Relaxed point defects in MgSiO3 (Pbca)

Each is one defect in a periodic cell, named by the atoms that it adds and removes. Nearby atoms may have rearranged, and its site needn't be the most stable one. Unless it was free, the lattice is the bulk crystal's, which may come from another functional.

One Mg vacancy (Mg31O96Si32, net moment 2 μB), relaxed in r2SCAN:
159
Lattice="-5.1742 0 8.8111 5.1742 0 8.8111 0 18.238 0" pbc="T T T"
Mg 0.698 2.254 1.423
O 0.164 12.459 1.404
Si 0.255 14.069 1.386
O 0.542 17.24 1.696
O 0.851 5.569 1.942
O -0.868 14.643 2.451
O -0.559 8.169 2.7
O 1.596 1.106 2.866
O -0.206 3.372 2.898
Si -0.266 4.959 3.004
Si 1.029 8.639 2.972
O 1.022 10.259 2.996
Mg -0.707 11.383 3.044
Si 1.558 17.76 2.952
O 0.979 17.002 4.233
O 2.385 3.623 4.332
Mg -1.847 6.873 4.281
O 1.605 7.898 4.256
Mg -0.715 15.956 4.274
O -1.111 1.003 4.399
O -0.21 5.679 4.424
O 0.21 12.565 4.38
O -2.369 14.783 4.426
Mg 1.845 11.37 4.514
O -1.618 10.351 4.556
Si -2.817 4.155 5.799
O -2.753 5.766 5.791
O 2.416 5.805 5.838
Mg 0.689 6.869 5.766
O -1.038 7.988 5.811
Si -1.042 9.608 5.838
Si 0.257 13.281 5.799
O 0.175 14.891 5.812
Mg -3.302 15.95 5.757
Mg 1.89 15.991 5.754
O -1.567 17.058 5.81
Si -1.583 0.422 5.865
Si 2.293 4.202 5.88
O -3.129 0.94 6.131
O 0.544 10.08 6.112
O 2.132 0.951 6.173
O -3.458 12.706 6.352
O 1.718 12.704 6.356
O 0.92 3.618 6.471
O 3.497 3.586 6.793
O -1.71 3.597 6.877
O -0.869 12.708 6.859
O -0.517 0.994 6.971
O -2.043 10.079 7.102
O 3.134 10.082 7.102
Si 1.063 0.507 7.33
Si -4.13 0.476 7.404
Si -0.26 4.184 7.446
O -0.186 5.796 7.413
O -3.621 7.985 7.397
O 1.556 7.992 7.403
Si -3.628 9.606 7.375
Si 1.547 9.611 7.375
Si -2.335 13.279 7.414
Si 2.84 13.287 7.415
O -2.42 14.889 7.404
O 2.749 14.897 7.398
O -4.137 17.093 7.411
O 1.008 17.118 7.386
Mg -1.892 6.866 7.45
Mg 3.293 6.87 7.459
Mg -0.698 15.957 7.454
O -3.552 1.236 8.667
O 1.564 1.244 8.653
Mg 3.321 2.219 8.676
Mg -1.881 2.291 8.744
O -4.206 10.346 8.658
O 0.97 10.353 8.657
Mg -0.744 11.368 8.699
Mg 4.429 11.369 8.696
O 4.955 3.424 8.811
O -2.806 5.682 8.784
O 2.365 5.681 8.787
O -2.379 12.559 8.831
O 2.797 12.568 8.833
O -4.963 14.784 8.779
O 0.214 14.789 8.787
O -0.242 3.476 8.872
Mg -4.44 6.876 8.926
Mg 0.734 6.887 8.922
Mg -3.328 15.99 8.933
Mg 1.83 16.007 8.908
O -1.608 17.018 8.944
O -0.981 7.9 8.964
O 4.196 7.894 8.966
O 3.548 16.998 8.965
O -1.026 1.134 10.21
O 4.134 1.124 10.192
Mg 0.685 2.26 10.168
O -2.77 3.369 10.233
O 2.401 3.352 10.206
Si -2.864 4.974 10.207
Si 2.321 4.963 10.207
Si -1.558 8.641 10.246
Si 3.616 8.638 10.246
O -1.563 10.26 10.222
O 3.608 10.257 10.217
Mg -3.295 11.382 10.17
Mg 1.881 11.383 10.168
O 0.168 12.461 10.215
Si 0.258 14.071 10.204
Si 4.147 17.745 10.235
Si -1.037 17.752 10.237
O -3.143 8.169 10.521
O 2.029 8.163 10.516
O 0.557 17.278 10.509
O 0.85 5.525 10.764
O -3.454 14.639 10.753
O 1.718 14.648 10.763
O -1.739 5.553 11.27
O 3.429 5.553 11.277
O -0.867 14.64 11.264
O -0.558 8.164 11.511
O -2.02 17.243 11.501
O 3.148 17.298 11.52
O 1.554 1.146 11.79
Mg 3.315 2.294 11.792
O -0.223 3.351 11.842
Si -0.282 4.965 11.821
Si 1.03 8.636 11.782
O 1.023 10.255 11.806
O -2.422 12.459 11.807
O 2.752 12.458 11.804
Si -2.333 14.07 11.82
Si 2.842 14.068 11.817
Si 1.547 17.763 11.774
Mg -1.958 2.201 11.877
Mg -0.707 11.381 11.854
Mg -1.852 6.897 13.106
O 1.606 7.888 13.062
Mg -0.745 15.996 13.081
O 0.983 17.013 13.058
O 2.421 3.389 13.212
O -0.232 5.68 13.242
O 0.209 12.558 13.19
O -2.377 14.787 13.237
Mg 0.74 2.247 13.317
Mg 1.843 11.366 13.326
O -0.962 1.235 13.371
O -1.618 10.347 13.367
Mg 0.703 6.853 14.575
O -1.027 7.989 14.629
Si 0.251 13.279 14.606
O 0.165 14.888 14.612
O -1.526 17.087 14.615
Si -1.519 0.472 14.654
Si -1.039 9.609 14.65
O 0.547 10.082 14.923
O 0.889 3.591 15.154
O -0.872 12.709 15.67
O -0.521 0.951 15.917
Si -0.235 4.161 16.216
O -0.166 5.773 16.213
Mg -0.704 15.97 16.256

N in place of one O atom (Mg32NO95Si32, charge +1), loosely relaxed in r2SCAN:
160
Lattice="-5.1742 0 8.8111 5.1742 0 8.8111 0 18.238 0" pbc="T T T"
O 0.08 12.45 1.311
Mg 0.704 2.262 1.363
Si 0.234 14.068 1.383
O 0.542 17.271 1.7
O 0.88 5.534 1.938
O -0.893 14.631 2.448
O -0.536 8.157 2.694
Si 1.055 8.63 2.95
O 1.028 10.259 2.948
O 1.555 1.141 2.994
O -0.164 3.339 2.995
Si -0.239 4.951 3.003
Mg -0.718 11.358 3.011
Si 1.538 17.76 2.967
O 1.638 7.893 4.235
O 0.947 17.017 4.246
Mg -1.828 6.836 4.303
O 0.149 12.589 4.276
Mg -0.789 16.047 4.287
O 2.38 3.453 4.387
O -0.185 5.671 4.423
Mg 0.739 2.256 4.518
Mg 1.816 11.352 4.453
O -2.394 14.788 4.452
O -0.977 1.236 4.571
O -1.596 10.351 4.55
Mg 0.719 6.856 5.748
Si 0.18 13.306 5.691
Si -2.83 4.152 5.806
Si 2.34 4.176 5.806
O -2.729 5.766 5.818
O 2.428 5.796 5.829
O -0.989 7.978 5.8
Si -0.984 9.597 5.815
O 0.139 14.911 5.783
Mg -3.328 15.984 5.787
Mg 1.827 16.009 5.753
O -1.588 17.107 5.824
Si -1.567 0.494 5.85
O 0.623 10.073 6.04
O 2.016 0.944 6.118
O -3.159 0.961 6.114
O 1.682 12.695 6.156
O 0.879 3.598 6.364
O -3.501 12.703 6.422
O -0.902 12.739 6.798
O -1.703 3.591 6.87
O 3.463 3.601 6.866
O 3.316 10.079 7.04
O -0.566 0.949 7.123
O -1.969 10.077 7.09
Si -3.553 9.59 7.342
Si 1.711 9.714 7.274
Si 2.717 13.173 7.294
Si -4.156 0.489 7.384
Si 1.021 0.477 7.388
Si -0.241 4.173 7.428
O -0.135 5.792 7.408
Mg -1.853 6.852 7.446
O -3.574 7.974 7.386
Si -2.343 13.314 7.422
O -2.445 14.919 7.401
O -4.182 17.102 7.405
O 1.013 17.082 7.41
Mg 3.318 6.868 7.453
O 1.602 8.113 7.472
O 2.685 14.749 7.547
Mg -0.733 15.984 7.458
N 1.314 10.909 8.467
O 2.377 12.055 8.547
O -4.149 10.348 8.611
Mg 4.441 11.213 8.641
O -3.563 1.229 8.663
O 1.609 1.218 8.668
Mg -1.842 2.248 8.71
Mg 3.326 2.244 8.705
Mg -0.695 11.505 8.725
O 4.96 3.442 8.845
O -0.205 3.451 8.846
O -2.764 5.693 8.794
O 2.392 5.707 8.796
O -2.343 12.608 8.85
O -4.967 14.806 8.789
O 0.154 14.774 8.823
Mg -4.408 6.869 8.911
Mg 0.764 6.886 8.921
O -0.924 7.939 8.937
Mg -3.357 16.024 8.926
O 4.227 7.912 8.957
Mg 1.788 16 8.967
O -1.627 17.002 8.977
O 3.524 16.976 8.983
Mg -3.288 11.393 10.133
O -1.026 1.132 10.23
O 4.137 1.124 10.222
Mg 0.706 2.26 10.178
O -2.75 3.342 10.216
O 2.423 3.345 10.213
Si -2.826 4.954 10.204
Si 2.343 4.958 10.205
Si 3.632 8.623 10.249
Si -1.526 8.653 10.228
O -1.498 10.281 10.184
O 3.612 10.255 10.234
Si 4.122 17.742 10.249
O 0.171 12.481 10.328
Si 0.222 14.092 10.259
Si -1.045 17.75 10.256
Mg 1.853 11.327 10.42
O -3.112 8.183 10.492
O 2.029 8.191 10.502
O 0.546 17.262 10.523
O 0.878 5.53 10.764
O -3.485 14.619 10.78
O 1.719 14.636 10.758
O -1.707 5.525 11.275
O 3.466 5.533 11.27
O -0.89 14.663 11.328
O -0.544 8.156 11.499
O -2.049 17.274 11.521
O 3.133 17.264 11.531
O 1.557 1.123 11.818
O -0.162 3.327 11.811
Si -0.242 4.938 11.823
Si 1.039 8.602 11.797
O -2.44 12.459 11.808
O 2.73 12.458 11.833
Si 2.831 14.076 11.845
Si 1.54 17.742 11.797
Mg -1.884 2.26 11.864
Mg 3.291 2.26 11.859
O 1.013 10.231 11.871
Mg -0.724 11.392 11.879
Si -2.363 14.075 11.854
Mg -1.835 6.842 13.091
O 1.636 7.845 13.055
Mg -0.776 15.995 13.131
O 0.952 16.982 13.069
O 2.374 3.433 13.198
O -0.202 5.652 13.245
Mg 0.737 2.236 13.334
O -1.61 10.322 13.325
O 0.164 12.523 13.276
O -2.413 14.787 13.279
O -0.983 1.207 13.381
Mg 1.835 11.345 13.414
Mg 0.727 6.814 14.573
O -0.975 7.964 14.58
Si -0.931 9.578 14.559
Si -1.569 0.475 14.668
Si 0.215 13.27 14.679
O 0.112 14.876 14.669
O -1.596 17.079 14.664
O 0.651 10.059 14.848
O 0.879 3.589 15.181
O -0.919 12.677 15.779
O -0.574 0.956 15.933
Si -0.247 4.165 16.238
O -0.15 5.78 16.224
Mg -0.75 15.954 16.292

N in place of one O atom (Mg32NO95Si32, charge +3, atomic moments summing to 1.5 μB), loosely relaxed in r2SCAN:
160
Lattice="-5.1742 0 8.8111 5.1742 0 8.8111 0 18.238 0" pbc="T T T"
O 0.07 12.452 1.322
Mg 0.733 2.234 1.353
Si 0.242 14.078 1.367
O 0.577 17.261 1.676
O 0.897 5.527 1.939
O -0.874 14.628 2.444
O -0.581 8.154 2.717
O 0.984 10.237 2.935
Si 1.574 17.743 2.948
O 1.587 1.124 2.987
O -0.149 3.322 2.968
Si -0.249 4.925 2.959
Si 1.001 8.608 2.985
Mg -0.727 11.357 3.022
Mg -0.772 16.059 4.247
O 0.98 16.983 4.216
Mg -1.859 6.868 4.269
O 1.596 7.911 4.291
Mg 1.849 11.335 4.311
O 0.228 12.558 4.303
O 2.399 3.486 4.377
O -0.256 5.644 4.382
O -2.372 14.781 4.434
O -0.954 1.232 4.548
Mg 0.763 2.246 4.496
O -1.566 10.382 4.601
Mg 0.646 6.734 5.643
Si 0.169 13.29 5.698
Mg 1.865 16.026 5.725
Si -1.545 0.497 5.829
Si -2.812 4.161 5.768
Si 2.357 4.175 5.809
O -2.724 5.785 5.795
O 0.201 14.874 5.784
Mg -3.297 16.014 5.758
O -1.551 17.105 5.804
O 2.401 5.817 5.872
O -0.872 8.054 5.853
Si -0.932 9.673 5.879
O -3.14 0.959 6.084
O 2.036 0.961 6.094
O 0.637 10.349 6.149
O 1.743 12.535 6.279
O -3.432 12.709 6.331
O 0.894 3.606 6.354
O -1.69 3.601 6.836
O -0.853 12.703 6.847
O 3.484 3.624 6.868
O -0.554 0.967 7.104
O 3.247 10.201 7.074
O -1.963 10.089 7.151
Si 1.801 10.953 7.215
Si 2.882 13.308 7.313
Si -4.13 0.496 7.363
Si 1.035 0.496 7.362
Si -0.239 4.168 7.399
O -0.146 5.807 7.373
Mg -1.892 6.828 7.421
O -3.58 7.967 7.396
Si -3.569 9.578 7.362
Si -2.339 13.319 7.404
O -2.416 14.915 7.381
O 2.716 14.857 7.444
Mg -0.712 16.008 7.437
O -4.148 17.107 7.383
O 1.026 17.101 7.375
Mg 3.388 6.729 7.495
O 0.973 8.85 8.304
O 2.446 12.132 8.446
O -3.535 1.226 8.643
O 1.619 1.229 8.647
N 0.98 10.067 8.59
O -4.15 10.317 8.647
Mg -1.822 2.239 8.703
Mg 3.353 2.217 8.695
Mg 4.492 11.24 8.668
Mg -0.941 11.35 8.733
O 0.21 14.764 8.745
O 4.992 3.415 8.836
O -0.199 3.503 8.845
O -2.751 5.663 8.791
O 2.271 5.76 8.804
O -2.427 12.589 8.819
O -4.976 14.797 8.762
Mg -4.396 6.846 8.95
Mg -3.341 16.036 8.912
O -1.043 7.802 9.032
O 4.179 7.878 8.958
Mg 1.785 16.074 8.954
O -1.599 16.991 8.961
O 3.55 16.986 8.963
Mg 0.48 6.57 9.141
Mg -3.339 11.389 10.147
O 0.185 12.391 10.127
O -0.997 1.126 10.214
O 4.164 1.119 10.214
Mg 0.722 2.26 10.164
O -2.727 3.324 10.224
O 2.436 3.35 10.175
Si -2.812 4.93 10.207
Si 2.337 4.951 10.2
O -1.569 10.215 10.226
O 3.563 10.237 10.189
Si 0.247 14.035 10.154
Si -1.011 17.744 10.235
Si 4.156 17.739 10.233
Si -1.593 8.589 10.306
Si 3.597 8.597 10.256
Mg 1.892 11.371 10.385
O 0.585 17.249 10.489
O -3.169 8.128 10.552
O 2.038 8.14 10.606
O 1.734 14.558 10.703
O 0.885 5.504 10.838
O -3.468 14.607 10.756
O 3.489 5.545 11.197
O -0.859 14.578 11.24
O -1.69 5.526 11.27
O -2.008 17.25 11.506
O 3.163 17.25 11.51
O -0.563 8.153 11.559
O -2.415 12.431 11.743
O 1.586 1.124 11.786
Mg 3.314 2.245 11.839
O -0.154 3.316 11.834
Si 1.029 8.612 11.844
O 1.021 10.245 11.838
O 2.758 12.448 11.825
Si -2.331 14.054 11.806
Si 2.843 14.074 11.824
Si 1.573 17.744 11.768
Mg -1.863 2.245 11.86
Si -0.26 4.916 11.884
Mg -0.701 11.372 11.859
O 0.98 16.988 13.039
Mg -1.853 6.864 13.132
O 1.605 7.906 13.142
Mg -0.752 16.021 13.093
O 2.394 3.456 13.155
O 0.196 12.533 13.21
Mg 0.775 2.21 13.322
O -0.24 5.668 13.29
O -1.617 10.332 13.348
O -2.362 14.726 13.256
O -0.958 1.212 13.363
Mg 1.847 11.343 13.396
Si -1.55 0.485 14.646
Mg 0.714 6.818 14.608
Si -0.993 9.597 14.617
Si 0.29 13.309 14.595
O 0.159 14.904 14.616
O -1.571 17.089 14.63
O -1.062 7.985 14.696
O 0.601 10.063 14.902
O 0.905 3.583 15.148
O -0.825 12.733 15.728
O -0.553 0.956 15.917
Si -0.2 4.128 16.23
O -0.103 5.75 16.25
Mg -0.707 16.024 16.258

N in place of one O atom (Mg32NO95Si32, charge +2, atomic moments summing to 0.7 μB), loosely relaxed in r2SCAN:
160
Lattice="-5.1742 0 8.8111 5.1742 0 8.8111 0 18.238 0" pbc="T T T"
O 0.065 12.454 1.309
Mg 0.71 2.259 1.363
Si 0.231 14.078 1.382
O 0.547 17.265 1.695
O 0.878 5.541 1.935
O -0.891 14.632 2.453
O -0.551 8.197 2.683
O 1.561 1.141 2.99
O -0.16 3.337 2.99
Si -0.242 4.945 2.992
Si 1.046 8.636 2.955
O 1.018 10.27 2.95
Mg -0.721 11.364 3.015
Si 1.544 17.763 2.96
O 0.946 17.017 4.234
Mg -1.84 6.815 4.299
O 1.622 7.919 4.257
O 0.141 12.584 4.288
Mg -0.797 16.074 4.285
O 2.386 3.455 4.381
O -0.19 5.674 4.408
Mg 1.824 11.38 4.426
Mg 0.745 2.253 4.515
O -2.393 14.795 4.464
O -0.972 1.236 4.569
O -1.593 10.356 4.556
Mg 0.704 6.815 5.735
Si 0.17 13.318 5.692
Mg 1.821 16.041 5.74
Si -2.826 4.147 5.804
Si 2.343 4.17 5.803
O -2.726 5.764 5.818
O 2.427 5.796 5.828
O -0.98 7.979 5.802
Si -1.006 9.589 5.821
O 0.141 14.917 5.786
Mg -3.328 16.005 5.792
O -1.586 17.115 5.829
Si -1.567 0.505 5.851
O 2.015 0.947 6.114
O -3.16 0.964 6.111
O 0.601 10.109 6.094
O 1.686 12.69 6.142
O 0.88 3.602 6.359
O -3.487 12.702 6.418
O -0.882 12.734 6.832
O -1.702 3.592 6.871
O 3.464 3.604 6.866
O 3.332 10.085 7.035
O -0.567 0.952 7.126
O -1.964 10.083 7.104
Si 1.757 9.649 7.186
Si 2.745 13.212 7.228
Si -4.154 0.499 7.385
Si 1.022 0.486 7.387
Si -0.239 4.165 7.427
O -0.134 5.789 7.405
Mg -1.856 6.833 7.45
O -3.571 7.966 7.387
Si -3.546 9.575 7.353
Si -2.342 13.329 7.428
O -2.442 14.927 7.402
O -4.18 17.11 7.402
O 1.015 17.088 7.405
Mg 3.326 6.829 7.455
O 1.613 8.095 7.49
Mg -0.733 16.005 7.458
O 2.691 14.754 7.556
N 1.367 10.967 8.369
O 2.289 12.046 8.507
O -4.123 10.334 8.628
Mg 4.511 11.219 8.632
O -3.558 1.228 8.666
O 1.614 1.215 8.671
Mg -1.836 2.245 8.711
Mg 3.332 2.239 8.706
Mg -0.783 11.487 8.744
O 4.966 3.441 8.846
O -0.198 3.453 8.849
O -2.76 5.696 8.8
O 2.391 5.707 8.8
O -4.965 14.803 8.781
O 0.162 14.771 8.81
Mg -4.416 6.849 8.913
Mg 0.742 6.842 8.94
O -0.92 7.948 8.936
O 4.223 7.925 8.939
O -2.374 12.616 8.854
Mg -3.362 16.045 8.929
Mg 1.777 16.033 8.976
O -1.622 16.998 8.982
O 3.525 16.973 8.989
O -1.02 1.13 10.233
O 4.142 1.123 10.225
Mg 0.711 2.258 10.179
O -2.745 3.342 10.218
O 2.427 3.342 10.215
Si -2.826 4.951 10.207
Si 2.341 4.951 10.207
Si -1.531 8.642 10.234
Si 3.62 8.626 10.23
O -1.498 10.276 10.192
O 3.551 10.274 10.171
Mg -3.295 11.4 10.153
Si 0.222 14.094 10.246
O 0.174 12.466 10.287
Si 4.127 17.744 10.251
Si -1.039 17.751 10.259
O -3.116 8.189 10.505
O 2.013 8.215 10.488
Mg 1.851 11.385 10.496
O 0.552 17.252 10.524
O 0.876 5.536 10.764
O -3.487 14.616 10.782
O 1.722 14.612 10.752
O -1.709 5.532 11.276
O 3.465 5.542 11.264
O -0.884 14.646 11.324
O -0.549 8.165 11.508
O -2.043 17.264 11.522
O 3.138 17.257 11.532
O 1.561 1.123 11.816
O -0.157 3.328 11.81
Si -0.244 4.937 11.824
Si 1.036 8.601 11.8
O -2.435 12.464 11.802
Si 1.545 17.744 11.797
Mg -1.877 2.258 11.861
Mg 3.296 2.257 11.858
O 1.012 10.237 11.871
Mg -0.727 11.396 11.885
O 2.74 12.469 11.86
Si -2.363 14.084 11.855
Si 2.834 14.093 11.857
Mg -1.846 6.829 13.088
O 1.641 7.858 13.06
Mg -0.778 16.015 13.13
O 0.955 16.979 13.066
O 2.381 3.435 13.193
O -0.202 5.659 13.242
Mg 0.743 2.235 13.334
O -1.611 10.334 13.336
O 0.167 12.519 13.28
O -2.407 14.78 13.289
O -0.979 1.206 13.378
Mg 1.838 11.348 13.439
Si -0.908 9.57 14.544
Mg 0.728 6.798 14.572
O -0.974 7.964 14.577
Si -1.569 0.483 14.667
Si 0.233 13.279 14.675
O 0.109 14.877 14.674
O -1.596 17.084 14.666
O 0.661 10.066 14.861
O 0.882 3.589 15.176
O -0.909 12.661 15.785
O -0.575 0.958 15.935
Si -0.242 4.156 16.237
O -0.144 5.774 16.223
Mg -0.742 15.982 16.296

N in place of one O atom (Mg32NO95Si32, atomic moments summing to 0.7 μB), loosely relaxed in r2SCAN:
160
Lattice="-5.1742 0 8.8111 5.1742 0 8.8111 0 18.238 0" pbc="T T T"
Mg 0.707 2.262 1.357
O 0.17 12.461 1.408
Si 0.258 14.074 1.393
O 0.553 17.279 1.706
O 0.864 5.528 1.961
O -0.864 14.649 2.456
O -0.549 8.159 2.697
O 1.57 1.138 2.991
O -0.164 3.333 2.991
Si -0.254 4.943 3.021
Si 1.036 8.635 2.973
O 1.026 10.258 2.999
Mg -0.703 11.383 3.045
Si 1.554 17.753 2.97
O 2.425 3.477 4.33
Mg -1.852 6.858 4.308
O 1.61 7.885 4.254
Mg -0.737 15.99 4.299
O 0.978 17.005 4.253
O 0.215 12.563 4.38
O -2.37 14.794 4.431
O -0.969 1.212 4.545
Mg 0.751 2.249 4.506
O -0.207 5.644 4.456
Mg 1.848 11.37 4.512
O -1.613 10.354 4.557
Si -1.548 0.479 5.833
Si -2.871 4.165 5.815
Si 2.359 4.173 5.764
O -2.767 5.777 5.813
O 2.434 5.791 5.804
Mg 0.707 6.86 5.772
O -1.029 7.98 5.812
Si -1.038 9.604 5.837
Si 0.258 13.283 5.799
O 0.171 14.895 5.812
Mg -3.289 15.973 5.766
Mg 1.886 15.975 5.765
O -1.56 17.094 5.816
O -3.134 0.956 6.113
O 2.041 0.958 6.115
O 0.549 10.075 6.113
N 0.8 3.565 6.273
O -3.451 12.708 6.355
O 1.723 12.708 6.354
O -1.808 3.615 6.947
O 3.436 3.585 6.867
O -0.864 12.708 6.862
O -0.552 0.953 7.102
O -2.037 10.075 7.105
O 3.137 10.078 7.105
Si -4.136 0.482 7.376
Si 1.036 0.481 7.375
Si -0.311 4.183 7.435
O -0.195 5.793 7.417
Mg 3.289 6.86 7.449
O -3.622 7.986 7.402
O 1.558 7.981 7.404
Si -3.626 9.609 7.377
Si 1.551 9.605 7.378
Si -2.328 13.282 7.418
Si 2.845 13.283 7.417
O -2.417 14.894 7.404
O 2.758 14.895 7.402
Mg -0.703 15.973 7.449
O -4.145 17.097 7.399
O 1.028 17.097 7.4
Mg -1.895 6.874 7.458
O -3.561 1.227 8.66
O 1.615 1.234 8.654
Mg -1.85 2.243 8.695
Mg 3.33 2.245 8.709
O -4.2 10.356 8.66
O 0.975 10.354 8.66
Mg -0.738 11.368 8.706
Mg 4.435 11.369 8.707
O -0.191 3.428 8.831
O 4.961 3.44 8.831
O -2.81 5.699 8.797
O 2.381 5.684 8.794
O -2.371 12.561 8.837
O 2.803 12.563 8.837
O -4.959 14.794 8.785
O 0.217 14.795 8.785
Mg -4.443 6.874 8.918
Mg 0.741 6.875 8.926
Mg -3.325 15.988 8.916
Mg 1.85 15.989 8.915
O -0.971 7.897 8.966
O 4.197 7.891 8.961
O -1.612 17.003 8.961
O 3.563 17.004 8.961
O -1.022 1.136 10.214
O 4.149 1.135 10.219
Mg 0.714 2.254 10.177
O -2.749 3.348 10.202
O 2.424 3.343 10.223
Si -2.846 4.961 10.207
Si 2.334 4.957 10.21
Si -1.55 8.639 10.249
Si 3.623 8.635 10.246
O -1.559 10.262 10.224
O 3.614 10.258 10.222
Mg -3.289 11.383 10.174
Mg 1.885 11.383 10.172
O 0.171 12.462 10.219
Si 0.259 14.074 10.204
Si -1.035 17.75 10.242
Si 4.14 17.75 10.244
O -3.136 8.166 10.522
O 2.035 8.163 10.519
O 0.553 17.28 10.516
O 0.867 5.532 10.757
O -3.451 14.648 10.759
O 1.723 14.649 10.761
O -1.717 5.535 11.262
O 3.453 5.524 11.288
O -0.864 14.648 11.267
O -0.549 8.165 11.514
O -2.033 17.279 11.509
O 3.138 17.277 11.507
O 1.562 1.136 11.807
Mg -1.87 2.259 11.837
O -0.154 3.343 11.801
Si -0.256 4.956 11.82
Si 1.039 8.635 11.787
O 1.028 10.258 11.809
O -2.417 12.462 11.809
O 2.757 12.461 11.809
Si -2.329 14.074 11.822
Si 2.846 14.074 11.823
Si 1.553 17.75 11.782
Mg 3.296 2.256 11.862
Mg -0.702 11.384 11.856
Mg -1.843 6.879 13.101
O 1.617 7.887 13.068
Mg -0.738 15.988 13.11
O 0.975 17.003 13.064
O 2.392 3.429 13.217
O -0.209 5.681 13.236
O 0.216 12.563 13.19
O -2.371 14.795 13.241
Mg 0.74 2.249 13.324
Mg 1.849 11.369 13.323
O -0.974 1.234 13.364
O -1.614 10.356 13.369
Si -1.547 0.484 14.647
Mg 0.698 6.861 14.577
O -1.026 7.986 14.623
Si 0.259 13.283 14.61
O 0.171 14.895 14.624
O -1.557 17.1 14.623
Si -1.037 9.608 14.65
O 0.55 10.083 14.923
O 0.825 3.591 15.137
O -0.864 12.709 15.672
O -0.547 0.956 15.911
Si -0.272 4.164 16.227
O -0.174 5.776 16.216
Mg -0.701 15.974 16.26
